Relaxed surfaces of Ga3Ni4Sn2 (I4/mmm)

Miller indices refer to the conventional cell with roughly a = 3.0 Å, c = 26.6 Å. A slab's termination, or an adsorbate's site, needn't be the most stable one. Unless it was free, the lattice is the bulk crystal's, which may come from another functional.

A (001) slab (Ga3Ni4Sn2), relaxed in RPBE:
9
Lattice="2.9752 0 0 0 2.9752 0 0 0 26.1942" pbc="T T F"
Sn 0 0 6.924
Ni 1.488 1.488 8.865
Ga 0 0 10.186
Ni 1.488 1.488 11.685
Ga 0 0 13.097
Ni 1.488 1.488 14.509
Ga 0 0 16.008
Ni 1.488 1.488 17.329
Sn 0 0 19.271

A (001) slab with H added as an adsorbate (Ga15HNi20Sn10), relaxed in RPBE with the first 25 atoms held:
46
Lattice="2.9752 5.9503 0 -5.9503 2.9752 0 0 0 26.1942" pbc="T T F"
Sn 0 0 5.674
Sn -2.975 2.975 5.674
Sn 0 2.975 5.674
Sn -2.975 5.95 5.674
Sn 0 5.95 5.674
Ni -1.488 1.488 7.615
Ni -4.463 4.463 7.615
Ni -1.488 4.463 7.615
Ni 1.488 4.463 7.615
Ni -1.488 7.438 7.615
Ga 0 0 8.936
Ga -2.975 2.975 8.936
Ga 0 2.975 8.936
Ga -2.975 5.95 8.936
Ga 0 5.95 8.936
Ni -1.488 1.488 10.435
Ni -4.463 4.463 10.435
Ni -1.488 4.463 10.435
Ni 1.488 4.463 10.435
Ni -1.488 7.438 10.435
Ga 0 0 11.847
Ga -2.975 2.975 11.847
Ga 0 2.975 11.847
Ga -2.975 5.95 11.847
Ga 0 5.95 11.847
Ni -1.506 1.491 13.276
Ni 1.484 4.444 13.276
Ni -4.459 4.481 13.276
Ni -1.488 4.463 13.285
Ni -1.469 7.434 13.276
Ga 0 0 14.678
Ga -2.971 2.979 14.774
Ga -0.004 2.979 14.774
Ga -2.971 5.946 14.774
Ga -0.004 5.947 14.774
Ni -1.489 1.478 16.119
Ni -4.472 4.464 16.119
Ni -1.488 4.463 16.11
Ni 1.497 4.462 16.119
Ni -1.486 7.447 16.119
Sn 0 0 17.764
Sn -2.929 2.959 18.059
Sn 0.016 3.021 18.059
Sn -2.991 5.904 18.059
Sn -0.046 5.966 18.059
H 0 0 19.515

A (001) slab with H added as an adsorbate (Ga15HNi20Sn10), relaxed in RPBE with the first 25 atoms held:
46
Lattice="2.9752 5.9503 0 -5.9503 2.9752 0 0 0 26.1942" pbc="T T F"
Sn 0 0 5.674
Sn -2.975 2.975 5.674
Sn 0 2.975 5.674
Sn -2.975 5.95 5.674
Sn 0 5.95 5.674
Ni -1.488 1.488 7.615
Ni -4.463 4.463 7.615
Ni -1.488 4.463 7.615
Ni 1.488 4.463 7.615
Ni -1.488 7.438 7.615
Ga 0 0 8.936
Ga -2.975 2.975 8.936
Ga 0 2.975 8.936
Ga -2.975 5.95 8.936
Ga 0 5.95 8.936
Ni -1.488 1.488 10.435
Ni -4.463 4.463 10.435
Ni -1.488 4.463 10.435
Ni 1.488 4.463 10.435
Ni -1.488 7.438 10.435
Ga 0 0 11.847
Ga -2.975 2.975 11.847
Ga 0 2.975 11.847
Ga -2.975 5.95 11.847
Ga 0 5.95 11.847
Ni -1.495 1.47 13.268
Ni -4.468 4.458 13.287
Ni -1.488 4.463 13.252
Ni 1.493 4.468 13.287
Ni -1.48 7.456 13.268
Ga -0.018 2.947 14.733
Ga -2.958 5.978 14.733
Ga 0 0 14.81
Ga -2.974 3.001 14.75
Ga -0.001 5.924 14.75
Ni -1.568 1.469 16.095
Ni 1.462 4.409 16.122
Ni -4.437 4.516 16.122
Ni -1.488 4.463 16.061
Ni -1.407 7.456 16.095
Sn -0.047 2.98 17.94
Sn -2.928 5.945 17.94
Sn 0 0 18.009
Sn -3.011 2.971 18.121
Sn 0.036 5.955 18.121
H 1.488 2.975 19.218
